Relaxed surfaces of Ti3B4Hg2 (Immm)

Miller indices refer to the conventional cell with roughly a = 3.0 Å, b = 3.2 Å, c = 22.1 Å. A slab's termination, or an adsorbate's site, needn't be the most stable one. Unless it was free, the lattice is the bulk crystal's, which may come from another functional.

A (001) slab with H added as an adsorbate (B16HHg8Ti12), relaxed in r2SCAN with the first 20 atoms held:
37
Lattice="0 6.3813 0 -6.0223 -3.1907 0 0 0 23.9708" pbc="T T F"
Hg -4.517 0 6.15
Hg -1.506 0 6.15
Hg -4.517 3.191 6.15
Hg -1.506 3.191 6.15
Ti -3.011 -1.595 8.162
Ti -3.011 1.595 8.162
Ti 0 1.595 8.162
Ti 0 4.786 8.162
B -4.517 0 8.992
B -1.506 0 8.992
B -4.517 3.191 8.992
B -1.506 3.191 8.992
B -3.011 0 9.834
B 0 0 9.834
B -3.011 3.191 9.834
B 0 3.191 9.834
Ti -4.517 -1.595 10.735
Ti -4.517 1.595 10.735
Ti -1.506 1.595 10.735
Ti -1.506 4.786 10.735
B -3.007 0 11.644
B 0 0 11.643
B -3.015 3.191 11.644
B 0 3.191 11.626
B -4.515 0 12.471
B -1.496 0 12.487
B -4.527 3.191 12.487
B -1.508 3.191 12.471
Ti -3.011 -1.595 13.328
Ti -3.011 1.595 13.328
Ti 0 1.619 13.291
Ti 0 4.763 13.291
Hg -4.556 0 15.315
Hg -1.466 3.191 15.315
Hg -1.589 0 15.399
Hg -4.433 3.191 15.399
H 0 0 16.444

A (001) slab with H added as an adsorbate (B16HHg8Ti12), relaxed in r2SCAN with the first 20 atoms held:
37
Lattice="0 6.3813 0 -6.0223 -3.1907 0 0 0 23.9708" pbc="T T F"
Hg -4.517 0 6.15
Hg -1.506 0 6.15
Hg -4.517 3.191 6.15
Hg -1.506 3.191 6.15
Ti -3.011 -1.595 8.162
Ti -3.011 1.595 8.162
Ti 0 1.595 8.162
Ti 0 4.786 8.162
B -4.517 0 8.992
B -1.506 0 8.992
B -4.517 3.191 8.992
B -1.506 3.191 8.992
B -3.011 0 9.834
B 0 0 9.834
B -3.011 3.191 9.834
B 0 3.191 9.834
Ti -4.517 -1.595 10.735
Ti -4.517 1.595 10.735
Ti -1.506 1.595 10.735
Ti -1.506 4.786 10.735
B -6.02 -0.005 11.635
B -3.011 -0.002 11.645
B -3.011 3.202 11.635
B -0.002 6.377 11.635
B -4.512 -0.002 12.484
B -1.511 -0.002 12.484
B -4.519 3.194 12.473
B -1.503 3.194 12.473
Ti -6.02 1.581 13.298
Ti -3.011 1.626 13.287
Ti -0.003 1.581 13.298
Ti -3.011 -1.591 13.359
Hg -4.661 0.087 15.279
Hg -1.362 0.087 15.279
Hg -4.487 3.102 15.322
Hg -1.535 3.102 15.322
H -3.011 -0.932 15.388

A (001) slab with H added as an adsorbate (B16HHg8Ti12), relaxed in r2SCAN with the first 20 atoms held:
37
Lattice="0 6.3813 0 -6.0223 -3.1907 0 0 0 23.9708" pbc="T T F"
Hg -4.517 0 6.15
Hg -1.506 0 6.15
Hg -4.517 3.191 6.15
Hg -1.506 3.191 6.15
Ti -3.011 -1.595 8.162
Ti -3.011 1.595 8.162
Ti 0 1.595 8.162
Ti 0 4.786 8.162
B -4.517 0 8.992
B -1.506 0 8.992
B -4.517 3.191 8.992
B -1.506 3.191 8.992
B -3.011 0 9.834
B 0 0 9.834
B -3.011 3.191 9.834
B 0 3.191 9.834
Ti -4.517 -1.595 10.735
Ti -4.517 1.595 10.735
Ti -1.506 1.595 10.735
Ti -1.506 4.786 10.735
B -6.02 -3.184 11.638
B -6.02 -0.006 11.638
B -3.013 0.007 11.638
B -3.013 3.184 11.638
B -4.517 0 12.488
B -1.505 0.033 12.469
B -4.517 3.19 12.488
B -1.505 3.158 12.469
Ti -3.008 1.595 13.321
Ti -0.002 1.595 13.321
Ti -2.951 4.786 13.306
Ti -0.06 4.786 13.306
H -1.506 4.786 14.413
Hg -4.514 0 15.333
Hg -4.514 3.191 15.333
Hg -1.501 0.164 15.565
Hg -1.501 3.027 15.565
